Relaxed point defects in In2SnCdN4 (Pmc21)

Each is one defect in a periodic cell, named by the atoms that it adds and removes. Nearby atoms may have rearranged, and its site needn't be the most stable one. Unless it was free, the lattice is the bulk crystal's, which may come from another functional.

One interstitial N atom (Cd16In32N65Sn16, charge +2, atomic moments summing to 0.7 μB), loosely relaxed in r2SCAN+rVV10:
129
Lattice="-7.1101 0 11.4686 -7.1101 0 -11.4686 -7.1101 -12.1359 0" pbc="T T T"
N -14.235 -11.263 -9.378
N -12.329 -8.125 -9.282
N -8.998 -2.06 -9.274
N -10.664 -5.029 -9.207
In -12.435 -6.086 -8.582
In -8.9 -6.095 -8.582
Sn -10.666 -3.067 -8.583
Cd -14.217 -9.108 -8.54
Sn -10.669 -9.098 -8.55
Cd -7.145 -3.11 -8.522
In -8.908 -0.043 -8.547
N -12.558 -12.094 -6.473
N -10.666 -9.149 -6.496
N -10.662 -3.1 -6.518
N -15.865 -12.092 -6.415
N -12.554 -6.033 -6.431
N -8.773 -6.023 -6.435
N -14.217 -9.008 -6.288
N -7.105 -2.941 -6.279
Cd -10.63 -0.991 -5.769
In -16 -10.062 -5.705
In -12.437 -10.077 -5.71
Sn -14.211 -7.028 -5.708
Cd -10.662 -7.023 -5.715
In -12.437 -4.008 -5.718
In -8.89 -4.003 -5.704
Sn -7.09 -0.96 -5.717
N -7.1 -6.93 -3.663
N -7.088 -0.877 -3.658
N -16.122 -10.096 -3.553
N -12.314 -10.094 -3.558
N -9.001 -10.086 -3.557
N -14.214 -6.95 -3.647
N -12.321 -4.024 -3.56
N -8.998 -4.013 -3.556
N -10.657 -7.118 -3.458
N -5.2 -4.017 -3.543
N -10.623 -1.07 -3.465
N -3.541 -1.059 -3.474
In -15.969 -12.119 -2.862
In -12.416 -12.125 -2.867
In -8.899 -12.116 -2.89
Cd -14.212 -9.081 -2.863
Sn -10.662 -9.086 -2.851
Cd -7.12 -9.049 -2.884
In -12.431 -6.059 -2.857
In -8.886 -6.046 -2.874
In -5.318 -6.047 -2.855
Cd -14.207 -3.016 -2.86
Sn -10.662 -3.041 -2.853
Cd -7.099 -3.006 -2.854
Sn -3.54 -3.02 -2.844
N -19.942 -11.932 -0.979
N -10.661 -9.055 -0.779
N -17.79 -9.025 -0.796
N -10.615 -3.043 -0.785
N -3.533 -2.987 -0.777
N -15.906 -6.113 -0.721
N -12.563 -6.113 -0.699
N -8.752 -6.078 -0.726
N -5.449 -6.114 -0.704
N -8.698 -0.074 -0.712
N -5.426 -0.07 -0.717
N -1.699 -0.072 -0.725
N -14.225 -9.217 -0.577
N -7.151 -9.115 -0.597
N -14.218 -3.162 -0.573
N -7.096 -3.132 -0.573
N -12.061 -0.258 -0.181
Sn -14.154 -11.193 0.024
Cd -10.72 -11.172 0.015
In -15.989 -8.111 0.015
In -12.445 -8.147 0.017
In -8.938 -8.053 0.025
In -5.333 -8.119 0.044
Sn -14.252 -5.166 0.017
Cd -10.637 -5.19 0.022
Sn -7.095 -5.104 0.018
Cd -3.567 -5.107 0.007
In -8.87 -2.087 0.043
In -5.312 -2.087 0.027
Cd -17.368 -10.953 0.144
Sn -7.444 -10.98 0.113
In -1.776 -2.091 0.054
In -12.373 -2.538 0.213
N -14.201 -11.272 2.087
N -14.221 -5.209 2.076
N -7.108 -5.202 2.078
N -16.126 -8.122 2.165
N -12.314 -8.122 2.167
N -8.994 -8.117 2.171
N -9.008 -2.05 2.188
N -5.201 -2.049 2.18
N -17.76 -11.076 2.302
N -10.649 -11.092 2.268
N -10.657 -5.022 2.274
N -12.324 -2.115 2.266
In -12.424 -0.035 2.842
Cd -14.222 -9.127 2.859
Sn -10.653 -9.117 2.875
In -12.431 -6.096 2.882
In -8.882 -6.089 2.898
Cd -7.096 -3.077 2.866
In -8.872 -0.029 2.9
In -5.307 -0.028 2.901
Sn -10.619 -3.077 2.956
N -10.649 -9.144 4.938
N -15.892 -12.084 5.037
N -12.555 -6.019 5.029
N -8.761 -6.032 5.044
N -10.646 -3.092 5.003
N -12.554 -12.094 5.073
N -14.237 -8.981 5.134
N -7.107 -2.952 5.141
In -12.449 -10.013 5.686
Sn -14.218 -7.009 5.744
Cd -10.664 -7.02 5.734
Cd -10.677 -0.956 5.74
Sn -7.138 -0.98 5.705
In -15.997 -10.054 5.758
In -12.433 -4.004 5.779
In -8.872 -4.015 5.781
N -7.126 -0.896 7.779
N -12.329 -10.035 7.859
N -8.989 -4.019 7.927
N -10.664 -7.115 7.992
In -12.395 -12.107 8.214
Sn -10.659 -9.074 8.602
In -8.893 -6.057 8.594

One interstitial Cd atom (Cd17In32N64Sn16, charge +2), loosely relaxed in r2SCAN+rVV10:
129
Lattice="-7.1101 0 11.4686 -7.1101 0 -11.4686 -7.1101 -12.1359 0" pbc="T T T"
N -14.212 -11.304 -9.424
N -9.147 -1.948 -9.387
N -12.324 -8.112 -9.323
N -10.693 -5.01 -9.239
Cd -14.214 -9.139 -8.623
N -10.653 -9.11 -6.557
N -15.883 -12.068 -6.457
N -12.546 -12.069 -6.456
N -12.555 -5.995 -6.454
N -8.709 -5.921 -6.528
N -10.697 -3.045 -6.531
N -14.214 -8.981 -6.348
N -7.105 -2.947 -6.045
Cd -10.648 -6.986 -5.779
In -16 -10.027 -5.738
In -12.428 -10.026 -5.739
Sn -14.214 -7.007 -5.739
In -12.473 -3.969 -5.719
Cd -10.678 -0.914 -5.744
Sn -7.105 -0.902 -5.728
In -9.04 -3.946 -5.566
N -14.212 -6.917 -3.678
N -7.103 -6.906 -3.679
N -7.102 -0.828 -3.673
N -16.118 -10.061 -3.596
N -12.309 -10.06 -3.597
N -8.992 -10.04 -3.617
N -12.334 -3.981 -3.562
N -10.647 -7.081 -3.528
N -9.018 -4.006 -3.476
N -5.188 -4.005 -3.476
N -10.659 -1.023 -3.489
N -3.543 -1.023 -3.489
In -16.002 -12.085 -2.877
In -12.421 -12.084 -2.878
In -8.886 -12.061 -2.917
Cd -14.213 -9.058 -2.907
Sn -10.652 -9.052 -2.906
Cd -7.103 -9.049 -2.88
In -12.421 -6.027 -2.896
Cd -7.103 -2.954 -2.875
In -8.889 -6.05 -2.84
In -5.316 -6.049 -2.841
Sn -10.679 -2.98 -2.849
Sn -3.525 -2.98 -2.85
N -19.653 -12.106 -0.765
N -8.775 -12.106 -0.763
N -17.777 -9.013 -0.843
N -10.65 -9.011 -0.843
N -10.621 -2.975 -0.798
N -3.585 -2.975 -0.8
N -15.88 -6.079 -0.735
N -12.547 -6.077 -0.737
N -8.755 -6.099 -0.704
N -5.449 -6.098 -0.706
N -8.765 -0.022 -0.727
N -5.441 -0.022 -0.729
N -14.213 -9.193 -0.632
N -7.103 -9.18 -0.606
N -7.102 -3.117 -0.601
N -14.214 -3.052 -0.475
In -15.989 -8.131 -0.062
In -12.439 -8.129 -0.062
In -12.334 -1.978 -0.103
In -1.874 -1.977 -0.103
Sn -14.212 -11.162 -0.017
Sn -7.103 -11.152 -0.023
Cd -17.751 -11.124 -0.041
Cd -10.677 -11.121 -0.043
In -8.881 -8.125 -0.006
In -5.325 -8.125 -0.007
Sn -14.213 -5.085 -0.047
Cd -10.644 -5.091 -0.034
Sn -7.102 -5.088 0
Cd -3.562 -5.09 -0.034
In -8.859 -2.043 0.006
In -5.345 -2.042 0.006
N -14.213 -11.262 2.042
N -14.214 -5.42 1.997
N -16.124 -8.196 2.09
N -12.302 -8.195 2.091
N -8.991 -8.111 2.146
N -7.104 -5.172 2.059
N -12.17 -1.949 2.082
N -17.742 -11.073 2.216
N -10.685 -11.072 2.215
N -10.625 -5.01 2.23
Cd -14.213 -2.397 2.182
N -8.99 -2.043 2.156
N -5.216 -2.042 2.156
Sn -17.788 -9.127 2.847
Cd -14.214 -9.138 2.826
Sn -10.638 -9.126 2.846
In -16.136 -6.213 2.754
In -12.293 -6.212 2.755
In -8.877 -0.013 2.849
In -5.329 -0.012 2.849
In -19.488 -12.073 2.877
In -8.938 -12.071 2.874
In -8.858 -6.086 2.86
In -5.351 -6.088 2.861
Sn -10.621 -3.056 2.875
Cd -7.103 -3.052 2.86
Sn -3.585 -3.057 2.874
Cd -14.217 -4.387 3.86
N -10.664 -9.11 4.911
N -12.612 -5.922 4.94
N -10.623 -3.046 4.939
N -15.869 -12.059 5.001
N -12.559 -12.059 5.001
N -8.763 -5.996 5.014
N -14.215 -8.959 5.096
N -7.105 -2.892 5.127
In -15.989 -10.032 5.707
In -12.44 -10.031 5.704
Sn -14.216 -7.014 5.742
Cd -10.672 -6.986 5.689
Cd -10.64 -0.914 5.725
Sn -7.105 -0.922 5.727
In -8.847 -3.97 5.75
In -12.282 -3.946 5.902
N -7.102 -0.847 7.791
N -12.325 -10.04 7.85
N -10.667 -7.081 7.941
N -8.981 -3.983 7.906
In -12.427 -12.062 8.55
Sn -10.666 -9.052 8.562
In -8.894 -6.028 8.573
Cd -7.103 -2.954 8.634

One interstitial Sn atom (Cd16In32N64Sn17, charge +4), loosely relaxed in r2SCAN+rVV10:
129
Lattice="-7.1101 0 11.4686 -7.1101 0 -11.4686 -7.1101 -12.1359 0" pbc="T T T"
N -14.213 -11.281 -9.387
N -12.323 -8.135 -9.316
N -9.008 -2.066 -9.319
N -10.665 -5.028 -9.245
In -12.431 -6.095 -8.632
Sn -10.665 -3.069 -8.617
N -10.666 -3.086 -6.554
N -15.831 -12.106 -6.469
N -10.666 -9.227 -6.529
N -12.557 -6.053 -6.474
N -8.772 -6.052 -6.474
N -14.352 -8.96 -6.418
N -7.102 -2.963 -6.358
N -5.292 -0.078 -6.403
In -12.632 -9.937 -5.894
Sn -14.239 -6.998 -5.754
Cd -10.665 -7.042 -5.764
In -12.423 -4.02 -5.756
In -8.909 -4.02 -5.756
Cd -10.667 -0.976 -5.769
In -16.051 -10.096 -5.73
Sn -7.126 -1.016 -5.731
Cd -10.661 -11.13 -4.592
N -14.219 -6.956 -3.696
N -7.108 -6.954 -3.695
N -3.554 -1.11 -3.711
N -7.151 -0.911 -3.683
N -16.121 -10.1 -3.587
N -12.327 -10.07 -3.594
N -8.997 -10.069 -3.595
N -12.321 -4.014 -3.61
N -9.007 -4.013 -3.611
N -5.22 -4.038 -3.605
N -10.663 -7.06 -3.51
N -10.662 -1.062 -3.519
In -19.505 -12.122 -2.872
In -16.041 -12.122 -2.872
Cd -14.277 -9.048 -2.856
In -12.456 -6.022 -2.889
In -8.87 -6.021 -2.89
Cd -14.207 -3.052 -2.871
Cd -7.122 -3.051 -2.871
Sn -10.664 -3.025 -2.888
Sn -10.662 -8.944 -2.775
In -5.494 -0.025 -2.766
N -3.554 -2.94 -0.853
N -17.774 -9.061 -0.802
N -10.664 -9.049 -0.756
N -10.664 -2.993 -0.818
N -15.888 -6.11 -0.73
N -12.567 -6.114 -0.745
N -8.763 -6.114 -0.745
N -5.442 -6.109 -0.73
N -12.563 -0.052 -0.724
N -8.768 -0.052 -0.724
N -5.448 -0.049 -0.674
N -1.662 -0.049 -0.676
N -14.219 -9.211 -0.6
N -7.109 -9.21 -0.6
N -14.226 -3.147 -0.61
N -7.102 -3.146 -0.61
Cd -10.665 -5.129 -0.061
Cd -17.775 -11.179 -0.034
Sn -14.243 -11.177 0.015
Cd -10.665 -11.172 0.008
Sn -7.087 -11.177 0.015
In -16.009 -8.134 -0.007
In -12.456 -8.121 0.003
In -8.872 -8.121 0.003
In -5.32 -8.134 -0.008
Sn -14.223 -5.123 -0.013
Sn -7.107 -5.122 -0.013
Cd -3.555 -5.098 -0.029
In -12.447 -2.086 -0.035
In -8.882 -2.086 -0.035
In -5.336 -2.099 0.014
In -1.773 -2.098 0.014
N -14.221 -5.214 2.047
N -7.109 -5.214 2.046
N -14.229 -11.281 2.082
N -12.306 -8.126 2.134
N -9.024 -8.126 2.135
N -12.331 -2.074 2.137
N -8.998 -2.073 2.137
N -17.776 -11.105 2.242
N -16.116 -8.135 2.153
N -10.665 -5.063 2.215
N -5.212 -2.066 2.15
N -10.666 -11.107 2.254
Sn -10.664 -3.104 2.723
Sn -17.775 -9.133 2.831
Cd -14.193 -9.119 2.771
Sn -10.665 -9.135 2.849
Cd -7.136 -9.119 2.77
In -16.009 -6.096 2.837
In -12.442 -6.11 2.829
In -8.889 -6.109 2.83
Cd -14.233 -3.094 2.829
Cd -7.098 -3.094 2.83
In -12.426 -0.045 2.793
In -8.906 -0.046 2.793
In -5.32 -0.043 2.848
In -1.791 -0.043 2.847
N -10.665 -9.17 4.91
N -10.665 -3.139 4.872
N -12.611 -12.106 5.001
N -8.798 -6.05 4.981
N -12.532 -6.05 4.981
N -14.087 -8.96 5.052
N -7.119 -2.963 5.111
N -8.928 -0.076 5.066
In -15.808 -9.933 5.573
Sn -10.665 -1.25 5.557
In -12.388 -10.096 5.74
Cd -10.665 -7.069 5.719
Sn -14.2 -6.998 5.715
In -12.498 -4.079 5.731
In -8.833 -4.079 5.731
Sn -7.097 -1.016 5.738
N -7.064 -0.912 7.787
N -12.316 -10.1 7.883
N -8.999 -4.04 7.863
N -10.664 -7.131 7.968
Sn -10.663 -9.09 8.604
Cd -14.159 -9.046 8.612
In -12.429 -6.077 8.595
In -8.898 -6.079 8.594
Sn -10.664 -3.098 8.583
In -8.72 -0.023 8.701

One interstitial Sn atom (Cd16In32N64Sn17, charge +2), loosely relaxed in r2SCAN+rVV10:
129
Lattice="-7.1101 0 11.4686 -7.1101 0 -11.4686 -7.1101 -12.1359 0" pbc="T T T"
N -14.217 -11.66 -9.389
N -9.111 -1.938 -9.386
N -12.344 -8.16 -9.301
N -10.703 -5.024 -9.243
Sn -7.109 -1.893 -8.743
Cd -14.217 -9.175 -8.594
N -10.642 -9.105 -6.543
N -12.553 -6.004 -6.457
N -8.702 -5.91 -6.531
N -10.689 -3.049 -6.538
N -15.915 -12.037 -6.411
N -12.521 -12.038 -6.412
N -14.217 -8.989 -6.338
N -7.11 -2.941 -6.042
Cd -10.64 -6.977 -5.768
In -16.019 -9.994 -5.7
In -12.416 -9.995 -5.7
Sn -14.218 -7.003 -5.739
In -12.471 -3.973 -5.728
Cd -10.698 -0.932 -5.714
Sn -7.108 -0.871 -5.719
In -9.041 -3.952 -5.554
N -14.216 -6.922 -3.682
N -7.106 -6.923 -3.667
N -7.107 -0.82 -3.672
N -16.125 -10.053 -3.566
N -12.308 -10.052 -3.566
N -8.987 -10.047 -3.598
N -12.331 -3.991 -3.576
N -10.645 -7.083 -3.522
N -9.019 -4.005 -3.461
N -5.195 -4.005 -3.46
N -10.667 -1.031 -3.472
N -3.545 -1.031 -3.472
In -16.012 -12.086 -2.873
In -12.422 -12.086 -2.874
In -8.887 -12.074 -2.901
Cd -14.217 -9.054 -2.89
Sn -10.645 -9.05 -2.89
In -12.424 -6.031 -2.897
Cd -7.108 -2.95 -2.863
Cd -7.107 -9.061 -2.835
In -8.889 -6.052 -2.829
In -5.323 -6.051 -2.829
Sn -10.691 -2.989 -2.833
Sn -3.523 -2.989 -2.834
N -17.782 -9.02 -0.829
N -10.653 -9.019 -0.828
N -10.646 -2.984 -0.78
N -3.568 -2.984 -0.782
N -15.88 -6.085 -0.739
N -12.555 -6.085 -0.739
N -8.757 -6.122 -0.691
N -5.458 -6.123 -0.692
N -12.54 -0.004 -0.749
N -8.765 -0.037 -0.727
N -5.45 -0.037 -0.727
N -1.675 -0.006 -0.75
N -14.216 -9.202 -0.623
N -7.107 -3.125 -0.588
N -7.108 -9.235 -0.534
N -14.216 -3.082 -0.535
Cd -17.752 -11.141 -0.066
Cd -10.683 -11.141 -0.066
In -15.988 -8.134 -0.064
In -12.446 -8.133 -0.062
In -12.391 -2.024 -0.086
In -1.823 -2.025 -0.086
Sn -14.218 -11.172 -0.02
Sn -7.108 -11.225 -0.001
In -8.885 -8.147 0.01
In -5.33 -8.149 0.008
Sn -14.217 -5.085 -0.04
Cd -10.65 -5.106 -0.04
Sn -7.107 -5.099 0.003
Cd -3.565 -5.106 -0.041
In -8.876 -2.055 0.005
In -5.337 -2.054 0.005
N -14.218 -11.257 2.039
N -14.217 -5.444 1.99
N -16.115 -8.182 2.088
N -12.319 -8.183 2.089
N -7.107 -5.188 2.062
N -12.214 -1.938 2.083
N -17.667 -11.034 2.19
N -10.768 -11.034 2.19
N -8.979 -8.158 2.169
N -10.622 -5.024 2.227
N -9.007 -2.051 2.159
N -5.207 -2.052 2.159
Cd -14.217 -9.139 2.832
In -16.135 -6.207 2.755
In -12.3 -6.207 2.757
In -19.333 -11.992 2.943
In -9.102 -11.991 2.943
Sn -17.759 -9.101 2.864
Sn -10.675 -9.102 2.865
In -8.856 -6.105 2.86
In -5.358 -6.107 2.859
Sn -10.634 -3.071 2.869
Cd -7.108 -3.068 2.857
Sn -3.58 -3.071 2.868
In -8.846 -0.03 2.86
In -5.369 -0.03 2.86
Cd -14.219 -4.384 3.82
N -10.683 -9.105 4.926
N -12.625 -5.91 4.938
N -10.637 -3.049 4.931
N -15.871 -12.064 5.008
N -12.564 -12.064 5.008
N -8.772 -6.004 5.011
N -14.218 -8.958 5.099
N -7.108 -2.898 5.124
In -15.982 -10.036 5.725
In -12.454 -10.037 5.725
Sn -14.218 -7.012 5.748
Cd -10.686 -6.976 5.701
In -8.855 -3.974 5.741
Sn -7.108 -0.931 5.737
Cd -10.628 -0.932 5.754
In -12.289 -3.951 5.915
N -7.106 -0.853 7.797
N -12.337 -10.047 7.871
N -10.677 -7.083 7.947
N -8.993 -3.991 7.892
In -12.435 -12.073 8.569
Sn -10.679 -9.05 8.578
In -8.897 -6.031 8.572
Cd -7.107 -2.973 8.607

One interstitial In atom (Cd16In33N64Sn16, charge +3), loosely relaxed in r2SCAN+rVV10:
129
Lattice="-7.1101 0 11.4686 -7.1101 0 -11.4686 -7.1101 -12.1359 0" pbc="T T T"
N -14.229 -11.249 -9.381
N -12.334 -8.088 -9.285
N -10.664 -4.988 -9.177
N -8.97 -2.046 -9.242
In -12.441 -12.093 -8.568
Cd -14.227 -9.099 -8.572
Sn -10.681 -9.085 -8.566
In -12.445 -6.066 -8.563
In -8.929 -6.077 -8.544
Sn -10.692 -3.03 -8.548
In -7.189 -2.991 -8.529
N -10.679 -9.124 -6.504
N -10.679 -3.053 -6.489
N -15.901 -12.072 -6.423
N -12.568 -12.076 -6.43
N -12.573 -5.993 -6.415
N -8.778 -5.992 -6.406
N -7.128 -2.908 -6.372
N -14.238 -8.979 -6.303
In -16.019 -10.038 -5.698
In -12.455 -10.035 -5.702
Sn -14.23 -7.004 -5.709
Cd -10.692 -7.009 -5.71
In -12.461 -3.968 -5.691
In -8.925 -3.972 -5.678
Cd -10.682 -0.931 -5.698
Sn -7.126 -0.909 -5.706
N -7.092 -6.933 -3.664
N -7.124 -0.863 -3.654
N -12.343 -10.059 -3.552
N -14.244 -6.919 -3.64
N -16.138 -10.071 -3.55
N -9.026 -10.044 -3.54
N -12.354 -3.984 -3.533
N -9.024 -3.982 -3.53
N -5.238 -3.983 -3.526
N -10.694 -7.073 -3.438
N -10.684 -1.027 -3.426
N -3.566 -1.016 -3.428
Cd -14.243 -9.058 -2.853
In -12.474 -6.014 -2.854
In -8.869 -6.047 -2.943
In -5.332 -6.027 -2.85
In -16.015 -12.095 -2.841
In -12.453 -12.087 -2.848
In -8.911 -12.073 -2.84
Sn -10.691 -9.052 -2.841
Cd -7.121 -9.047 -2.848
Sn -10.697 -2.99 -2.835
Cd -7.128 -2.969 -2.813
Sn -3.575 -2.982 -2.824
N -19.683 -11.962 -0.765
N -17.813 -9.025 -0.795
N -10.701 -8.988 -0.771
N -8.586 -6.189 -0.795
N -3.568 -2.941 -0.752
N -8.787 -12.13 -0.68
N -16.047 -6.155 -0.749
N -5.432 -6.084 -0.704
N -10.75 -2.99 -0.719
N -8.785 -0.037 -0.686
N -5.469 -0.009 -0.7
N -14.246 -9.174 -0.569
N -7.114 -9.15 -0.578
N -12.628 -6.01 -0.641
N -14.224 -3.096 -0.493
N -7.14 -3.1 -0.543
Cd -10.405 -5.304 -0.302
Sn -14.476 -5.138 -0.075
In -12.482 -1.76 -0.115
Sn -14.234 -11.159 0.024
Cd -17.74 -11.105 0.018
Cd -10.704 -11.126 -0.001
Sn -7.158 -11.092 0.031
In -16.049 -8.17 0.031
In -8.891 -8.156 0.032
In -12.482 -8.101 0.032
In -5.338 -8.101 0.032
Sn -7.056 -5.077 0.029
Cd -3.625 -5.045 0.046
In -5.353 -2.021 0.035
In -1.822 -2.001 0.039
In -8.924 -2.051 0.058
Cd -12.262 -4.124 0.991
N -14.22 -11.241 2.083
N -7.114 -5.159 2.089
N -14.221 -5.069 2.088
N -16.128 -8.079 2.179
N -12.339 -8.113 2.178
N -9.021 -8.085 2.175
N -12.383 -2.089 2.2
N -9.009 -1.993 2.211
N -5.202 -2.015 2.185
N -17.783 -11.06 2.272
N -10.675 -11.07 2.256
N -10.688 -4.962 2.329
In -15.999 -12.091 2.91
In -12.443 -12.126 2.902
In -8.915 -12.098 2.903
Cd -14.248 -9.128 2.877
Sn -10.665 -9.109 2.882
In -8.879 -6.069 2.894
Cd -7.097 -3.033 2.898
In -12.443 -6.18 3.009
Sn -10.581 -2.966 3.047
N -10.675 -9.131 4.94
N -8.782 -5.99 5.044
N -15.893 -12.058 5.055
N -12.572 -12.072 5.054
N -14.244 -8.976 5.137
N -12.578 -5.99 5.095
N -10.671 -3.039 5.069
N -7.125 -2.904 5.169
In -12.46 -10.028 5.73
Cd -10.664 -7.024 5.738
In -16.015 -10.031 5.778
Sn -14.236 -7.021 5.763
In -12.457 -3.97 5.809
In -8.873 -3.978 5.814
Cd -10.669 -0.887 5.803
Sn -7.129 -0.928 5.765
N -7.133 -0.849 7.834
N -12.347 -10.028 7.873
N -10.704 -7.109 7.975
N -9.019 -3.991 7.962
In -12.454 -12.041 8.537
Sn -10.688 -9.065 8.611
In -8.953 -6.051 8.553
Cd -7.13 -2.964 8.636

N in place of one Cd atom (Cd15In32N65Sn16, charge +1), loosely relaxed in r2SCAN+rVV10:
128
Lattice="-7.1101 0 11.4686 -7.1101 0 -11.4686 -7.1101 -12.1359 0" pbc="T T T"
N -14.25 -11.265 -9.402
N -12.287 -8.126 -9.307
N -9.022 -2.059 -9.305
N -10.665 -5.02 -9.209
Cd -14.205 -9.143 -8.612
In -12.433 -6.089 -8.609
In -8.896 -6.076 -8.582
Cd -7.121 -3.055 -8.591
N -12.57 -12.095 -6.46
N -10.65 -9.133 -6.51
N -12.559 -6.024 -6.457
N -10.672 -3.091 -6.527
N -15.893 -12.113 -6.448
N -8.764 -6.03 -6.434
N -14.189 -8.99 -6.338
N -7.111 -2.941 -6.303
In -15.963 -10.065 -5.811
Cd -10.69 -0.969 -5.761
In -12.419 -10.075 -5.735
Sn -14.212 -7.017 -5.73
Cd -10.67 -7.023 -5.732
In -12.451 -3.999 -5.729
In -8.897 -4.001 -5.722
Sn -7.107 -0.959 -5.74
N -16.04 -10.085 -3.65
N -14.21 -6.931 -3.666
N -12.302 -10.097 -3.575
N -8.999 -10.104 -3.565
N -7.112 -6.961 -3.65
N -12.333 -4.009 -3.574
N -9.02 -4.029 -3.57
N -7.132 -0.886 -3.645
N -10.668 -7.123 -3.471
N -5.226 -4.059 -3.543
N -10.676 -1.052 -3.484
N -3.583 -1.068 -3.475
In -16.04 -12.1 -3.008
In -12.446 -12.117 -2.876
Sn -17.711 -9.177 -2.933
Cd -14.168 -9.052 -2.895
Sn -10.648 -9.091 -2.858
In -8.899 -6.059 -2.865
In -12.426 -6.037 -2.863
Sn -10.672 -3.022 -2.866
Cd -7.125 -3.03 -2.861
In -1.798 -0.004 -2.861
In -15.985 -6.057 -2.845
In -5.332 -6.089 -2.835
Sn -3.578 -3.032 -2.845
In -12.464 -0.012 -2.824
N -10.631 -9.052 -0.788
N -3.607 -2.993 -0.778
N -10.689 -2.948 -0.801
N -12.727 -0.134 -0.764
N -16.216 -11.625 -0.675
N -17.442 -9.581 -0.732
N -5.439 -6.197 -0.68
N -15.892 -6.143 -0.691
N -12.544 -6.058 -0.709
N -8.769 -6.108 -0.711
N -5.58 -0.046 -0.727
N -1.759 -0.043 -0.703
N -7.092 -9.24 -0.599
N -14.103 -9.101 -0.618
N -14.263 -3.157 -0.584
N -7.185 -3.092 -0.57
N -17.352 -10.923 -0.386
Cd -10.728 -11.172 -0.003
Sn -7.155 -11.228 -0.003
Sn -14.195 -11.026 0.023
In -5.315 -8.269 0.049
In -12.342 -8.057 0.031
In -8.855 -8.14 0.012
Sn -14.226 -5.112 0.028
Cd -10.646 -5.072 0.007
Sn -7.113 -5.117 0.011
Cd -3.567 -5.117 0.007
In -5.376 -2.066 0.022
In -1.812 -2.076 0.007
In -12.483 -2.049 0.017
In -15.868 -8.132 0.064
In -8.997 -2.009 0.052
N -14.242 -11.234 2.055
N -14.215 -5.201 2.09
N -7.111 -5.192 2.071
N -16.101 -8.114 2.178
N -12.306 -8.096 2.181
N -8.994 -8.114 2.166
N -12.341 -2.051 2.171
N -9.022 -2.015 2.175
N -5.229 -2.045 2.166
N -17.775 -11.069 2.277
N -10.689 -11.081 2.256
N -10.656 -5.001 2.265
In -19.528 -12.124 2.81
In -16.047 -12.11 2.864
Sn -17.752 -9.142 2.887
Cd -14.195 -9.106 2.911
Sn -10.655 -9.114 2.877
In -12.422 -6.067 2.899
In -8.897 -6.083 2.884
Cd -7.129 -3.059 2.865
Sn -3.569 -3.052 2.875
Sn -10.686 -3.034 2.894
In -5.345 -0.018 2.864
In -1.803 -0.03 2.857
N -15.888 -12.093 5.017
N -12.58 -12.103 5.012
N -10.661 -9.155 4.95
N -8.783 -6.037 5.044
N -10.672 -3.086 4.958
N -12.542 -6.039 5.057
N -7.124 -2.945 5.138
N -14.211 -9.008 5.173
In -12.437 -10.089 5.741
Cd -10.677 -0.953 5.725
Sn -7.133 -0.966 5.735
In -16.001 -10.076 5.752
Sn -14.218 -7.027 5.757
Cd -10.661 -7.045 5.772
In -12.443 -4.005 5.767
In -8.899 -4.003 5.759
N -7.132 -0.889 7.787
N -12.296 -10.121 7.91
N -9.032 -4.04 7.915
N -10.65 -7.187 8.104
Cd -14.213 -9.096 8.594
Cd -7.126 -3.003 8.613
